Relaxed point defects in BaSr3O4 (Pm-3m)

Each is one defect in a periodic cell, named by the atoms that it adds and removes. Nearby atoms may have rearranged, and its site needn't be the most stable one. Unless it was free, the lattice is the bulk crystal's, which may come from another functional.

O in place of one Ba atom (Ba7O33Sr24, charge +1, atomic moments summing to 0.9 μB), relaxed in r2SCAN:
64
Lattice="10.5434 0 0 0 10.5434 0 0 0 10.5434" pbc="T T T"
O 2.787 0.012 0.01
O 7.751 0.007 0.01
Sr 2.543 2.625 0.003
Sr 7.991 2.618 0
O 10.538 2.905 0.001
Ba 10.541 5.432 -0.001
Ba 5.269 0.056 0.056
Sr 10.541 2.525 2.524
Sr 2.548 0 2.623
Sr 7.995 0.004 2.623
O 2.61 2.625 2.628
Sr 5.269 2.622 2.622
O 7.928 2.628 2.624
Sr 2.623 5.277 2.609
O 5.269 5.282 2.612
Sr 7.915 5.281 2.611
O 10.541 5.368 2.583
O 2.6 7.926 2.571
Sr 5.266 7.925 2.619
O 7.933 7.931 2.568
Sr 10.538 8.016 2.726
O 5.268 10.531 2.658
O -0.001 0 2.902
Ba 5.268 5.229 5.231
Ba 10.54 5.175 5.175
Sr 2.674 7.893 5.245
O 5.27 7.885 5.232
Sr 7.867 7.889 5.242
O 10.542 7.89 5.213
Sr 2.623 2.613 5.28
O 5.268 2.61 5.281
Sr 7.913 2.608 5.277
O 2.623 5.283 5.281
O 7.913 5.278 5.281
Ba 5.269 10.534 5.261
Ba 10.539 0 5.428
O 10.539 2.582 5.37
O 2.612 10.521 5.353
O 7.925 10.517 5.353
Sr 10.541 7.685 7.682
O 2.605 2.569 7.929
Sr 5.273 2.62 7.925
O 7.94 2.572 7.927
Sr 2.67 5.243 7.89
O 5.266 5.233 7.887
Sr 7.862 5.247 7.891
O 10.538 5.215 7.89
O 2.627 7.874 7.876
Sr 5.27 7.875 7.874
O 7.911 7.876 7.872
O 5.267 10.492 7.938
Sr 0.001 2.728 8.016
Sr 2.7 10.5 7.956
Sr 7.835 10.504 7.959
O 10.536 10.131 8.383
O 0.009 9.838 9.838
O 10.536 8.38 10.131
O 5.264 2.658 10.528
Ba 5.27 5.261 10.537
O 7.925 5.347 10.52
O 2.613 5.353 10.519
O 5.269 7.938 10.488
Sr 2.7 7.959 10.502
Sr 7.838 7.955 10.499
